Relaxed point defects in Ti5N2 (C2/c)

Each is one defect in a periodic cell, named by the atoms that it adds and removes. Nearby atoms may have rearranged, and its site needn't be the most stable one. Unless it was free, the lattice is the bulk crystal's, which may come from another functional.

O in place of one N atom (N23OTi60), relaxed in r2SCAN:
84
Lattice="5.2289 -7.4802 5.5707 5.2289 7.4802 5.5707 -13.2579 0 -0.0312" pbc="T T T"
Ti -10.716 -0.335 0.715
N -8.883 -1.285 1.073
N -2.251 1.209 1.087
Ti -0.365 0.348 1.385
N -5.082 -1.283 1.671
O 1.555 1.212 1.69
Ti -3.247 -0.326 2.027
Ti -9.852 2.184 2.012
Ti 0.679 -2.191 2.669
Ti -5.958 0.295 2.654
Ti 0.67 2.8 2.682
Ti -2.074 -2.788 2.887
Ti -8.71 -0.298 2.867
Ti -2.064 2.199 2.88
Ti 1.843 -4.661 3.526
Ti -4.785 -2.166 3.514
Ti 1.838 0.316 3.544
Ti -4.785 2.819 3.512
N -9.578 -3.707 3.851
N -2.948 -1.206 3.868
N -9.581 1.283 3.851
N -2.947 3.773 3.868
Ti -7.68 -2.849 4.15
Ti -7.682 2.142 4.147
Ti -1.051 -5.34 4.167
Ti -1.044 -0.353 4.157
Ti -1.049 4.631 4.165
N -5.783 -3.701 4.446
N -5.782 1.282 4.447
N 0.855 -1.215 4.471
N 0.852 3.777 4.464
Ti -3.944 -4.656 4.804
Ti 2.688 -2.17 4.823
Ti -3.944 0.328 4.803
Ti 2.688 2.821 4.818
Ti -3.942 5.311 4.802
Ti -6.649 -5.274 5.426
Ti -0.027 -2.789 5.447
Ti -6.656 -0.298 5.432
Ti -0.021 2.192 5.445
Ti -6.656 4.689 5.43
Ti -0.028 7.184 5.446
Ti -2.781 -7.179 5.668
Ti 3.866 -4.697 5.673
Ti -2.774 -2.196 5.662
Ti 3.849 0.292 5.674
Ti -2.774 2.789 5.664
Ti 3.851 5.287 5.679
Ti 1.146 -5.313 6.305
Ti -5.488 -2.826 6.294
Ti 1.145 -0.33 6.311
Ti -5.486 2.166 6.289
Ti 1.14 4.659 6.305
N -3.645 -3.771 6.647
N -3.649 1.208 6.645
N 2.982 -1.288 6.666
N 2.979 3.705 6.663
Ti -1.75 -4.633 6.946
Ti -1.748 0.353 6.944
Ti -1.752 5.341 6.942
Ti 4.88 -2.147 6.964
Ti 4.878 2.847 6.959
N 0.149 -3.777 7.241
N 0.151 1.209 7.242
N 6.778 -1.284 7.256
N 6.777 3.703 7.256
Ti 1.985 -2.823 7.597
Ti -4.645 -0.327 7.581
Ti 1.986 2.167 7.599
Ti -4.644 4.657 7.58
Ti -0.723 -2.195 8.226
Ti 5.902 0.297 8.239
Ti -0.725 2.791 8.222
Ti -3.473 -2.786 8.446
Ti -3.472 2.196 8.436
Ti 3.153 -0.297 8.46
Ti 7.07 -2.163 9.099
Ti 0.44 0.331 9.088
N -4.35 -1.208 9.423
N 2.278 1.285 9.442
Ti -2.45 -0.345 9.731
N -0.549 -1.213 10.02
N 6.077 1.284 10.034
Ti 7.911 0.325 10.389

Cu in place of one Ti atom (CuN24Ti59, net moment 0.5 μB), relaxed in r2SCAN:
84
Lattice="5.2289 -7.4802 5.5707 5.2289 7.4802 5.5707 -13.2579 0 -0.0312" pbc="T T T"
Ti -10.712 -0.318 0.718
N -8.883 -1.271 1.08
N -2.248 1.218 1.093
Ti -0.348 0.35 1.382
N -5.075 -1.26 1.67
N 1.546 1.217 1.684
Ti -3.239 -0.329 2.024
Ti -9.877 2.175 2.02
Ti 0.656 -2.192 2.671
Ti -5.951 0.322 2.651
Ti 0.658 2.782 2.696
Ti -2.1 -2.816 2.868
Ti -8.699 -0.29 2.879
Ti -2.043 2.151 2.906
Ti 1.843 -4.65 3.531
Ti -4.791 -2.153 3.51
Ti 1.853 0.314 3.521
Ti -4.758 2.823 3.522
N -9.576 -3.703 3.859
N -2.95 -1.22 3.865
N -9.572 1.289 3.853
N -2.901 3.751 3.899
Ti -1.072 -0.359 4.136
Ti -1.052 -5.331 4.166
Ti -7.677 -2.847 4.153
Ti -7.673 2.153 4.155
Ti -1.009 4.621 4.197
N -5.775 -3.706 4.438
N 0.846 -1.186 4.471
N -5.772 1.295 4.455
N 0.859 3.744 4.487
Ti -3.942 -4.651 4.808
Ti 2.687 -2.164 4.827
Ti -3.938 0.326 4.808
Ti 2.664 2.817 4.806
Ti -3.927 5.308 4.817
Cu -0.063 2.04 5.276
Ti -6.657 -5.274 5.43
Ti -6.651 -0.292 5.428
Ti -6.658 4.695 5.432
Ti -0.018 7.173 5.435
Ti -0.015 -2.771 5.458
Ti -2.773 -7.172 5.67
Ti 3.858 -4.678 5.689
Ti -2.759 -2.189 5.668
Ti 3.855 0.302 5.679
Ti -2.749 2.8 5.716
Ti 3.837 5.281 5.693
Ti 1.145 -5.31 6.307
Ti -5.479 -2.809 6.285
Ti 1.158 -0.299 6.314
Ti -5.475 2.183 6.29
Ti 1.088 4.656 6.294
N -3.646 -3.768 6.648
N -3.643 1.213 6.642
N 2.93 3.671 6.637
N 2.976 -1.275 6.669
Ti -1.743 -4.62 6.947
Ti -1.721 0.386 6.935
Ti 4.882 -2.131 6.967
Ti 4.881 2.859 6.955
Ti -1.756 5.391 6.972
N 0.137 1.24 7.23
N 0.169 -3.768 7.251
N 6.785 -1.271 7.254
N 6.78 3.714 7.264
Ti 2.016 -2.826 7.62
Ti -4.625 -0.318 7.583
Ti 1.997 2.131 7.618
Ti -4.641 4.668 7.591
Ti -0.714 -2.19 8.219
Ti 5.911 0.315 8.239
Ti -0.721 2.799 8.19
Ti -3.474 -2.794 8.447
Ti -3.457 2.195 8.445
Ti 3.157 -0.304 8.463
Ti 7.076 -2.141 9.081
Ti 0.459 0.308 9.121
N -4.352 -1.214 9.433
N 2.286 1.283 9.443
Ti -2.45 -0.362 9.717
N -0.546 -1.22 10.023
N 6.082 1.29 10.037
Ti 7.918 0.332 10.393

Cu in place of one N atom (CuN23Ti60), relaxed in r2SCAN:
84
Lattice="5.2289 -7.4802 5.5707 5.2289 7.4802 5.5707 -13.2579 0 -0.0312" pbc="T T T"
Ti -10.602 -0.402 0.71
N -8.828 -1.306 1.087
N -2.291 1.191 1.072
Ti -0.796 -0.161 1.402
Cu 1.012 1.082 1.567
N -5.112 -1.263 1.667
Ti -3.342 -0.275 2.077
Ti -9.771 2.18 2.052
Ti 0.745 -2.137 2.67
Ti -5.971 0.32 2.663
Ti 0.686 3.04 2.691
Ti -2.041 -2.733 2.87
Ti -8.711 -0.303 2.892
Ti -2.006 2.148 2.901
Ti 1.852 -4.641 3.539
Ti -4.794 -2.125 3.518
Ti -4.759 2.81 3.506
Ti 1.924 0.33 3.709
N -9.567 -3.71 3.875
N -2.967 -1.201 3.894
N -9.531 1.301 3.894
N -2.912 3.742 3.864
Ti -7.68 -2.844 4.142
Ti -1.037 -5.316 4.168
Ti -1.065 -0.362 4.184
Ti -7.667 2.175 4.156
Ti -1.048 4.64 4.184
N -5.75 -3.646 4.413
N 0.863 -1.213 4.483
N -5.773 1.299 4.455
N 0.875 3.815 4.52
Ti -3.935 -4.644 4.789
Ti -3.94 0.335 4.825
Ti 2.704 2.848 4.813
Ti -3.912 5.29 4.788
Ti 2.718 -2.175 4.855
Ti -6.646 -5.283 5.072
Ti -6.639 -0.285 5.426
Ti -6.632 4.678 5.434
Ti -0.037 7.206 5.442
Ti -0.016 -2.783 5.452
Ti -0.01 2.211 5.451
Ti 3.835 5.215 5.582
Ti -2.76 -7.176 5.662
Ti 3.941 -4.768 5.692
Ti -2.764 -2.189 5.678
Ti 3.871 0.302 5.717
Ti -2.756 2.781 5.669
Ti 1.153 -5.296 6.299
Ti -5.502 -2.815 6.288
Ti 1.161 -0.335 6.333
Ti -5.469 2.169 6.299
Ti 1.152 4.688 6.324
N -3.649 -3.77 6.62
N 3 -1.292 6.69
N -3.627 1.214 6.667
N 2.985 3.708 6.677
Ti -1.739 5.349 6.942
Ti -1.735 -4.615 6.951
Ti 4.91 -2.101 6.985
Ti -1.725 0.373 6.967
Ti 4.902 2.87 6.981
N 0.17 -3.767 7.248
N 6.792 -1.239 7.245
N 0.179 1.223 7.241
N 6.791 3.713 7.263
Ti 2.024 -2.841 7.602
Ti -4.635 -0.321 7.571
Ti 2.02 2.164 7.597
Ti -4.611 4.63 7.579
Ti -0.674 2.849 8.15
Ti -0.714 -2.193 8.229
Ti 5.91 0.349 8.218
Ti -3.481 -2.794 8.423
Ti 3.167 -0.298 8.481
Ti -3.451 2.215 8.46
Ti 7.035 -2.112 9.084
Ti 0.46 0.34 9.086
N -4.367 -1.215 9.387
N 2.299 1.299 9.444
Ti -2.458 -0.394 9.803
N -0.531 -1.214 10.021
N 6.074 1.304 10.033
Ti 7.879 0.3 10.366

Zr in place of one Ti atom (N24Ti59Zr), relaxed in r2SCAN:
84
Lattice="5.2289 -7.4802 5.5707 5.2289 7.4802 5.5707 -13.2579 0 -0.0312" pbc="T T T"
Ti -10.671 -0.311 0.713
N -8.864 -1.284 1.081
N -2.315 1.232 1.08
Zr -0.35 0.25 1.389
N -5.094 -1.284 1.665
N -11.643 1.232 1.666
Ti -3.287 -0.311 2.034
Ti -9.842 2.174 2.02
Ti 0.689 -2.233 2.725
Ti -5.96 0.301 2.656
Ti 0.686 2.791 2.667
Ti -2.067 -2.764 2.866
Ti -8.688 -0.299 2.878
Ti -2.094 2.204 2.889
Ti 1.848 -4.667 3.528
Ti -4.789 -2.167 3.508
Ti 1.874 0.315 3.54
Ti -4.788 2.821 3.517
N -9.576 -3.71 3.857
N -2.961 -1.206 3.867
N -9.563 1.284 3.86
N -2.952 3.78 3.874
Ti -1.05 -5.324 4.159
Ti -7.681 -2.851 4.153
Ti -1.058 -0.362 4.199
Ti -7.679 2.156 4.158
Ti -1.048 4.629 4.164
N -5.777 -3.7 4.444
N 0.859 -1.211 4.486
N -5.785 1.288 4.451
N 0.847 3.77 4.461
Ti -3.941 -4.66 4.801
Ti 2.694 -2.174 4.835
Ti -3.95 0.328 4.807
Ti 2.681 2.814 4.82
Ti -3.94 5.313 4.809
Ti -6.635 -5.276 5.428
Ti -6.656 -0.292 5.43
Ti -0.028 2.188 5.439
Ti -0.041 7.181 5.44
Ti -0.028 -2.786 5.462
Ti -6.662 4.716 5.451
Ti 3.84 5.247 5.623
Ti -2.769 -7.179 5.661
Ti 3.843 -4.689 5.682
Ti -2.774 -2.195 5.656
Ti 3.861 0.297 5.688
Ti -2.775 2.79 5.667
Ti 1.113 -5.306 6.297
Ti -5.481 -2.816 6.284
Ti 1.152 -0.323 6.315
Ti -5.484 2.173 6.29
Ti 1.138 4.662 6.297
N -3.644 -3.771 6.636
N -3.65 1.214 6.648
N 2.984 -1.283 6.669
N 2.976 3.702 6.659
Ti -1.75 -4.628 6.944
Ti -1.75 0.35 6.944
Ti -1.75 5.336 6.944
Ti 4.879 -2.145 6.96
Ti 4.879 2.848 6.96
N 6.774 -1.283 7.25
N 0.15 1.214 7.24
N 0.144 -3.771 7.252
N 6.782 3.702 7.26
Ti 1.981 -2.816 7.604
Ti -4.652 -0.323 7.573
Ti 1.984 2.173 7.598
Ti -4.638 4.662 7.591
Ti -0.726 -2.195 8.232
Ti 5.897 0.297 8.232
Ti -0.725 2.79 8.221
Ti -3.472 -2.786 8.426
Ti -3.472 2.188 8.449
Ti 3.156 -0.292 8.457
Ti 7.064 -2.174 9.084
Ti 0.45 0.328 9.081
N -4.359 -1.211 9.402
N 2.285 1.288 9.437
Ti -2.442 -0.362 9.689
N -0.539 -1.206 10.021
N 6.063 1.284 10.028
Ti 7.884 0.315 10.379

Zr in place of one N atom (N23Ti60Zr), relaxed in r2SCAN:
84
Lattice="5.2289 -7.4802 5.5707 5.2289 7.4802 5.5707 -13.2579 0 -0.0312" pbc="T T T"
Ti -10.667 -0.389 0.731
N -8.849 -1.287 1.09
N -2.299 1.162 1.069
Ti -0.737 -0.21 1.203
N -5.107 -1.273 1.662
Ti -3.316 -0.322 2.044
Ti -9.766 2.151 2.059
Zr 0.752 1.192 2.211
Ti 0.742 -2.159 2.678
Ti -5.949 0.319 2.658
Ti -2.044 -2.759 2.844
Ti -8.651 -0.312 2.904
Ti -2.037 2.128 2.902
Ti 1.86 -4.648 3.537
Ti -4.792 -2.155 3.513
Ti -4.752 2.813 3.509
Ti 2.086 0.154 3.789
N -9.555 -3.722 3.883
N -2.948 -1.219 3.866
N -9.472 1.312 3.911
N -2.917 3.743 3.879
Ti -1.046 -5.314 4.162
Ti -7.659 -2.878 4.161
Ti -1.013 -0.421 4.193
Ti -7.636 2.189 4.157
Ti -1.087 4.687 4.213
N -5.749 -3.699 4.428
N 0.882 -1.301 4.535
N -5.743 1.301 4.453
N 0.836 3.857 4.467
Ti 2.649 2.853 4.746
Ti -3.936 -4.659 4.789
Ti -3.909 0.33 4.803
Ti -3.926 5.295 4.804
Ti 2.738 -2.214 4.893
Ti -6.675 -5.322 5.184
Ti -6.617 -0.273 5.402
Ti -0.004 2.186 5.353
Ti -6.636 4.692 5.435
Ti -0.05 7.207 5.435
Ti -0.017 -2.836 5.471
Ti 3.822 5.186 5.549
Ti -2.767 -7.179 5.661
Ti 3.911 -4.781 5.705
Ti -2.758 -2.204 5.654
Ti -2.742 2.795 5.677
Ti 3.891 0.333 5.756
Ti 1.147 -5.314 6.295
Ti -5.476 -2.795 6.267
Ti -5.455 2.187 6.291
Ti 1.133 4.672 6.303
Ti 1.157 -0.361 6.357
N -3.654 -3.787 6.615
N -3.619 1.223 6.645
N 2.974 3.68 6.631
N 2.99 -1.279 6.708
Ti -1.738 -4.634 6.95
Ti -1.723 0.37 6.949
Ti 4.914 -1.955 6.973
Ti 4.905 2.887 6.964
Ti -1.748 5.355 6.958
N -6.435 -1.198 7.2
N 0.17 1.225 7.206
N 0.18 -3.782 7.261
N 6.798 3.72 7.264
Ti 2.053 -2.86 7.617
Ti -4.615 -0.305 7.556
Ti 2.003 2.159 7.575
Ti -4.609 4.644 7.595
Ti 5.775 -4.082 8.065
Ti -0.71 -2.199 8.22
Ti 5.917 0.391 8.192
Ti -0.689 2.825 8.155
Ti -3.476 -2.796 8.399
Ti 3.15 -0.288 8.499
Ti -3.446 2.207 8.455
Ti 7.04 -2.048 9.09
Ti 0.448 0.339 9.078
N -4.347 -1.202 9.368
N 2.286 1.301 9.436
Ti -2.429 -0.397 9.727
N -0.528 -1.214 10.014
N 6.065 1.306 10.025
Ti 7.87 0.317 10.336

Sb in place of one Ti atom (N24SbTi59), relaxed in r2SCAN:
84
Lattice="5.2289 -7.4802 5.5707 5.2289 7.4802 5.5707 -13.2579 0 -0.0312" pbc="T T T"
Ti -10.681 -0.311 0.75
N -2.509 1.365 1.039
N -8.864 -1.282 1.094
Sb -0.347 0.087 1.39
N -5.087 -1.281 1.654
N -11.443 1.366 1.709
Ti -3.271 -0.311 1.999
Ti -9.712 2.191 2.056
Ti -5.955 0.312 2.633
Ti 0.719 -2.21 2.675
Ti 0.674 2.77 2.663
Ti -2.087 2.168 2.843
Ti -2.077 -2.812 2.905
Ti -8.664 -0.329 2.911
Ti 1.831 -4.658 3.513
Ti -4.801 -2.165 3.503
Ti 1.916 0.325 3.536
Ti -4.795 2.834 3.514
N -2.951 -1.211 3.833
N -2.95 3.765 3.849
N -9.588 -3.737 3.864
N -9.531 1.282 3.879
Ti -1.071 -5.336 4.143
Ti -1.047 -0.329 4.142
Ti -1.039 4.598 4.144
Ti -7.684 -2.882 4.176
Ti -7.652 2.144 4.177
N -5.771 1.278 4.44
N -5.773 -3.715 4.47
N 0.874 -1.193 4.455
N 0.865 3.743 4.456
Ti -3.928 -4.646 4.805
Ti 2.698 -2.176 4.826
Ti -3.938 0.329 4.786
Ti 2.703 2.822 4.837
Ti -3.923 5.315 4.816
Ti -0.039 -2.743 5.442
Ti -6.641 -0.307 5.421
Ti -6.646 4.668 5.414
Ti -0.058 7.151 5.408
Ti -6.637 -5.312 5.476
Ti -0.022 2.189 5.463
Ti -2.765 -2.156 5.645
Ti -2.767 2.779 5.64
Ti -2.768 -7.169 5.687
Ti 3.86 -4.711 5.687
Ti 3.867 0.298 5.711
Ti 3.817 5.269 5.675
Ti 0.989 -5.288 6.264
Ti -5.469 -2.8 6.296
Ti 1.152 -0.312 6.303
Ti -5.481 2.162 6.283
Ti 1.137 4.655 6.296
N -3.629 -3.722 6.631
N -3.645 1.208 6.633
N 2.985 -1.283 6.665
N 2.977 3.696 6.673
Ti -1.747 -4.564 6.945
Ti -1.747 0.349 6.945
Ti -1.747 5.319 6.945
Ti 4.882 -2.173 6.96
Ti 4.882 2.854 6.961
N 6.786 3.696 7.248
N 0.135 -3.722 7.259
N 6.779 -1.283 7.256
N 0.151 1.209 7.257
Ti 1.976 -2.8 7.594
Ti -4.646 -0.312 7.587
Ti 1.987 2.162 7.607
Ti -4.631 4.655 7.594
Ti -0.729 -2.156 8.245
Ti 5.897 0.298 8.21
Ti -0.728 2.779 8.25
Ti -3.455 -2.744 8.448
Ti -3.473 2.189 8.427
Ti 3.147 -0.307 8.469
Ti 7.065 -2.176 9.095
Ti 0.443 0.33 9.104
N -4.368 -1.193 9.435
N 2.277 1.278 9.45
Ti -2.447 -0.328 9.748
N 6.037 1.282 10.012
N -0.543 -1.21 10.057
Ti 7.848 0.325 10.385

Sb in place of one N atom (N23SbTi60), relaxed in r2SCAN:
84
Lattice="5.2289 -7.4802 5.5707 5.2289 7.4802 5.5707 -13.2579 0 -0.0312" pbc="T T T"
Ti -10.588 -0.499 0.673
N -8.823 -1.319 1.089
N -2.247 1.215 1.104
Sb 1.283 1.504 1.377
Ti -0.702 -0.09 1.466
N -5.093 -1.234 1.697
Ti -3.298 -0.28 2.083
Ti -9.585 2.159 2.121
Ti 0.717 -2.18 2.692
Ti -5.972 0.337 2.665
Ti -2.054 -2.751 2.897
Ti -8.705 -0.337 2.914
Ti 0.363 3.197 2.857
Ti -2.078 2.142 2.958
Ti -4.807 -2.111 3.547
Ti -4.782 2.804 3.515
Ti 1.854 -4.638 3.557
Ti 1.884 0.288 3.669
N -9.574 -3.697 3.88
N -2.97 -1.203 3.913
N 3.703 1.274 3.946
N -2.94 3.746 3.898
Ti -7.676 -2.852 4.109
Ti -1.03 -5.323 4.173
Ti -1.071 -0.386 4.212
Ti -7.657 2.161 4.188
Ti -1.111 4.722 4.282
N -5.765 -3.696 4.376
Ti -6.695 -5.432 4.522
N 0.86 -1.24 4.497
N -5.778 1.28 4.469
N 0.859 3.879 4.596
Ti -3.941 -4.662 4.769
Ti -3.942 0.343 4.823
Ti 2.707 2.857 4.822
Ti -3.929 5.27 4.79
Ti 2.724 -2.17 4.862
Ti -6.644 -0.325 5.418
Ti 0.003 2.193 5.435
Ti -6.629 4.635 5.436
Ti -0.013 -2.805 5.455
Ti -0.015 7.228 5.47
Ti -2.75 -7.199 5.646
Ti 3.838 5.248 5.626
Ti 3.975 -4.725 5.719
Ti -2.79 -2.201 5.699
Ti 3.853 0.326 5.732
Ti -2.77 2.771 5.691
Ti 1.177 -5.298 6.308
Ti -5.596 -2.909 6.302
Ti 1.157 -0.352 6.33
Ti -5.49 2.145 6.31
Ti 1.168 4.708 6.371
N -3.673 -3.785 6.598
N 2.985 -1.284 6.694
N -3.641 1.193 6.665
N 2.986 3.72 6.677
Ti -1.713 -4.627 6.942
Ti 4.888 -2.031 7.008
Ti -1.72 0.403 7.008
Ti 4.882 2.857 6.991
Ti -1.735 5.394 6.954
N 6.792 -1.259 7.248
N 0.213 1.231 7.214
N 0.187 -3.777 7.252
N 6.781 3.693 7.271
Ti 2.049 -2.855 7.619
Ti -4.638 -0.366 7.556
Ti 2.051 2.151 7.584
Ti -4.63 4.626 7.586
Ti -0.637 2.927 7.993
Ti -0.719 -2.203 8.194
Ti 5.925 0.355 8.233
Ti -3.49 -2.824 8.428
Ti -3.504 2.232 8.434
Ti 3.17 -0.296 8.48
Ti 0.467 0.312 9.045
Ti 7.035 -2.094 9.109
N -4.374 -1.223 9.396
N 2.301 1.293 9.434
Ti -2.444 -0.5 9.757
N -0.526 -1.263 9.989
N 6.1 1.306 10.045
Ti 7.926 0.317 10.395

Mo in place of one Ti atom (MoN24Ti59), relaxed in r2SCAN:
84
Lattice="5.2289 -7.4802 5.5707 5.2289 7.4802 5.5707 -13.2579 0 -0.0312" pbc="T T T"
Ti -10.711 -0.332 0.726
N -8.875 -1.294 1.08
N -2.254 1.209 1.078
Ti -0.352 0.349 1.379
N -5.081 -1.28 1.67
N 1.547 1.203 1.686
Ti -3.243 -0.325 2.025
Ti -9.874 2.162 2.014
Ti 0.671 -2.193 2.667
Ti -5.957 0.296 2.654
Ti 0.659 2.77 2.672
Ti -2.081 -2.784 2.89
Ti -8.704 -0.296 2.872
Ti -2.071 2.196 2.856
Ti 1.841 -4.657 3.525
Ti -4.785 -2.163 3.516
Ti 1.838 0.333 3.541
Ti -4.783 2.817 3.505
N -9.579 -3.7 3.851
N -2.942 -1.201 3.871
N -9.582 1.287 3.857
N -2.951 3.768 3.862
Ti -1.057 -5.338 4.163
Ti -7.676 -2.85 4.151
Ti -1.045 -0.294 4.173
Ti -7.682 2.14 4.153
Ti -1.059 4.618 4.176
N -5.778 1.289 4.45
N 0.851 3.803 4.442
N -5.775 -3.701 4.452
N 0.842 -1.207 4.457
Ti -3.938 -4.659 4.807
Ti 2.684 -2.163 4.818
Ti -3.947 0.322 4.803
Ti 2.667 2.808 4.834
Ti -3.943 5.301 4.808
Ti -6.653 -5.282 5.432
Ti -0.031 -2.776 5.448
Ti -6.652 -0.294 5.43
Ti -6.659 4.691 5.434
Ti -0.027 7.181 5.443
Mo -0.045 2.228 5.461
Ti -2.703 2.755 5.636
Ti -2.774 -7.192 5.663
Ti 3.853 -4.688 5.673
Ti -2.774 -2.192 5.665
Ti 3.862 0.293 5.682
Ti 3.851 5.282 5.675
Ti 1.139 -5.31 6.297
Ti -5.484 -2.82 6.292
Ti 1.139 -0.309 6.294
Ti -5.474 2.171 6.288
Ti 1.134 4.652 6.326
N -3.649 -3.779 6.648
N -3.642 1.22 6.643
N 2.982 -1.284 6.66
N 2.976 3.706 6.662
Ti -1.75 -4.634 6.947
Ti -1.754 0.351 6.949
Ti -1.748 5.329 6.946
Ti 4.883 -2.143 6.951
Ti 4.874 2.848 6.96
N 0.147 -3.774 7.238
N 6.779 -1.282 7.256
N 0.148 1.194 7.266
N 6.776 3.703 7.255
Ti 1.981 -2.818 7.59
Ti -4.64 -0.326 7.581
Ti 2.009 2.163 7.614
Ti -4.646 4.658 7.583
Ti -0.725 -2.199 8.231
Ti 5.904 0.297 8.239
Ti -0.719 2.79 8.23
Ti -3.474 -2.791 8.439
Ti -3.472 2.196 8.446
Ti 3.154 -0.307 8.459
Ti 7.07 -2.169 9.097
Ti 0.443 0.322 9.097
N -4.351 -1.211 9.421
N 2.282 1.276 9.443
Ti -2.453 -0.355 9.723
N -0.55 -1.215 10.024
N 6.075 1.285 10.03
Ti 7.911 0.326 10.385

Mo in place of one N atom (MoN23Ti60), relaxed in r2SCAN:
84
Lattice="5.2289 -7.4802 5.5707 5.2289 7.4802 5.5707 -13.2579 0 -0.0312" pbc="T T T"
Ti -10.673 -0.491 0.672
N -8.841 -1.299 1.093
N -2.289 1.218 1.064
Ti -0.686 -0.017 1.335
Mo 1.293 1.258 1.649
N -5.097 -1.255 1.682
Ti -3.291 -0.293 2.058
Ti -9.704 2.188 2.118
Ti 0.77 -2.112 2.645
Ti -5.974 0.324 2.653
Ti 0.536 3.163 2.667
Ti -2.044 -2.755 2.891
Ti -8.736 -0.333 2.921
Ti -2.036 2.148 2.908
Ti 1.85 -4.633 3.541
Ti -4.795 -2.128 3.532
Ti -4.768 2.801 3.503
Ti 1.929 0.322 3.797
N -9.569 -3.708 3.871
N -2.957 -1.199 3.884
N -2.923 3.736 3.875
N -9.508 1.305 3.953
Ti -7.68 -2.849 4.126
Ti -1.05 -5.335 4.173
Ti -1.049 -0.378 4.172
Ti -7.641 2.16 4.172
Ti -1.072 4.656 4.224
N -5.766 -3.675 4.416
N 0.862 -1.251 4.495
N -5.763 1.277 4.454
N 0.865 3.83 4.532
Ti -3.946 -4.645 4.783
Ti -3.925 0.338 4.815
Ti 2.706 2.891 4.812
Ti -3.918 5.281 4.787
Ti -6.708 -5.375 4.928
Ti 2.725 -2.172 4.86
Ti -0.027 -2.809 5.436
Ti -6.624 -0.32 5.41
Ti 0.001 2.194 5.435
Ti -6.643 4.624 5.405
Ti -0.04 7.204 5.445
Ti 3.821 5.256 5.613
Ti -2.766 -7.187 5.666
Ti 3.942 -4.73 5.709
Ti -2.774 -2.189 5.681
Ti -2.758 2.784 5.686
Ti 3.874 0.327 5.773
Ti 1.148 -5.304 6.294
Ti -5.562 -2.891 6.308
Ti 1.143 -0.358 6.349
Ti -5.482 2.152 6.298
Ti 1.147 4.688 6.347
N -3.664 -3.764 6.613
N 2.984 -1.288 6.698
N -3.633 1.204 6.66
N 2.988 3.714 6.678
Ti -1.73 -4.616 6.938
Ti 4.897 -2.022 6.99
Ti -1.729 0.378 6.964
Ti 4.894 2.89 6.988
Ti -1.742 5.371 6.954
N 0.178 -3.78 7.241
N 6.799 -1.244 7.246
N 0.179 1.222 7.232
N 6.787 3.709 7.261
Ti 2.039 -2.857 7.603
Ti -4.639 -0.34 7.558
Ti 2.021 2.157 7.591
Ti -4.609 4.609 7.566
Ti -0.68 2.86 8.119
Ti -0.708 -2.204 8.192
Ti 5.913 0.366 8.204
Ti -3.48 -2.797 8.43
Ti -3.472 2.21 8.45
Ti 3.152 -0.305 8.5
Ti 7.026 -2.082 9.105
Ti 0.456 0.325 9.07
N -4.374 -1.214 9.387
N 2.282 1.297 9.445
Ti -2.444 -0.45 9.774
N -0.534 -1.266 9.967
N 6.073 1.303 10.026
Ti 7.895 0.323 10.355

Cr in place of one Ti atom (CrN24Ti59, net moment 1.3 μB), relaxed in r2SCAN:
84
Lattice="5.2289 -7.4802 5.5707 5.2289 7.4802 5.5707 -13.2579 0 -0.0312" pbc="T T T"
Ti -10.71 -0.322 0.718
N -8.876 -1.281 1.076
N -2.25 1.212 1.085
Ti -0.35 0.348 1.382
N -5.077 -1.272 1.671
N 1.549 1.21 1.687
Ti -3.242 -0.325 2.026
Ti -9.875 2.17 2.017
Ti 0.67 -2.193 2.673
Ti -5.953 0.304 2.656
Ti 0.654 2.756 2.703
Ti -2.081 -2.789 2.883
Ti -8.701 -0.292 2.87
Ti -2.06 2.183 2.878
Ti 1.844 -4.656 3.527
Ti -4.784 -2.159 3.515
Ti 1.851 0.324 3.531
Ti -4.772 2.821 3.513
N -9.576 -3.702 3.853
N -2.944 -1.205 3.869
N -9.574 1.287 3.856
N -2.932 3.764 3.877
Ti -1.051 -5.335 4.163
Ti -7.677 -2.845 4.151
Ti -1.055 -0.317 4.165
Ti -7.676 2.145 4.155
Ti -1.038 4.618 4.187
N -5.775 -3.703 4.446
N 0.845 -1.194 4.465
N -5.775 1.291 4.452
N 0.843 3.746 4.487
Ti -3.942 -4.658 4.805
Ti 2.687 -2.164 4.822
Ti -3.944 0.326 4.805
Ti 2.683 2.81 4.832
Ti -3.936 5.307 4.808
Ti -6.656 -5.277 5.435
Ti -6.65 -0.294 5.435
Ti -6.654 4.697 5.433
Ti -0.023 7.178 5.44
Ti -0.021 -2.774 5.451
Cr -0.005 2.215 5.465
Ti -2.776 -7.18 5.66
Ti 3.856 -4.686 5.678
Ti -2.767 -2.192 5.665
Ti 3.866 0.294 5.682
Ti -2.722 2.771 5.669
Ti 3.85 5.283 5.678
Ti 1.143 -5.309 6.301
Ti -5.482 -2.818 6.291
Ti 1.153 -0.302 6.299
Ti -5.474 2.174 6.29
Ti 1.13 4.656 6.315
N -3.647 -3.774 6.647
N -3.642 1.214 6.644
N 2.982 -1.279 6.664
N 2.973 3.702 6.658
Ti -1.746 -4.629 6.944
Ti -1.737 0.371 6.933
Ti 4.882 -2.147 6.962
Ti 4.879 2.849 6.959
Ti -1.748 5.357 6.952
N 0.156 -3.771 7.243
N 0.144 1.234 7.215
N 6.78 -1.287 7.263
N 6.78 3.709 7.257
Ti 1.995 -2.819 7.603
Ti -4.637 -0.326 7.583
Ti 1.997 2.163 7.601
Ti -4.641 4.663 7.583
Ti -0.72 -2.192 8.224
Ti 5.908 0.296 8.241
Ti -0.727 2.801 8.213
Ti -3.473 -2.793 8.442
Ti -3.468 2.194 8.445
Ti 3.154 -0.3 8.458
Ti 7.066 -2.18 9.102
Ti 0.443 0.327 9.076
N -4.354 -1.216 9.424
N 2.28 1.284 9.437
Ti -2.45 -0.356 9.716
N -0.544 -1.208 10.018
N 6.079 1.285 10.033
Ti 7.914 0.325 10.389
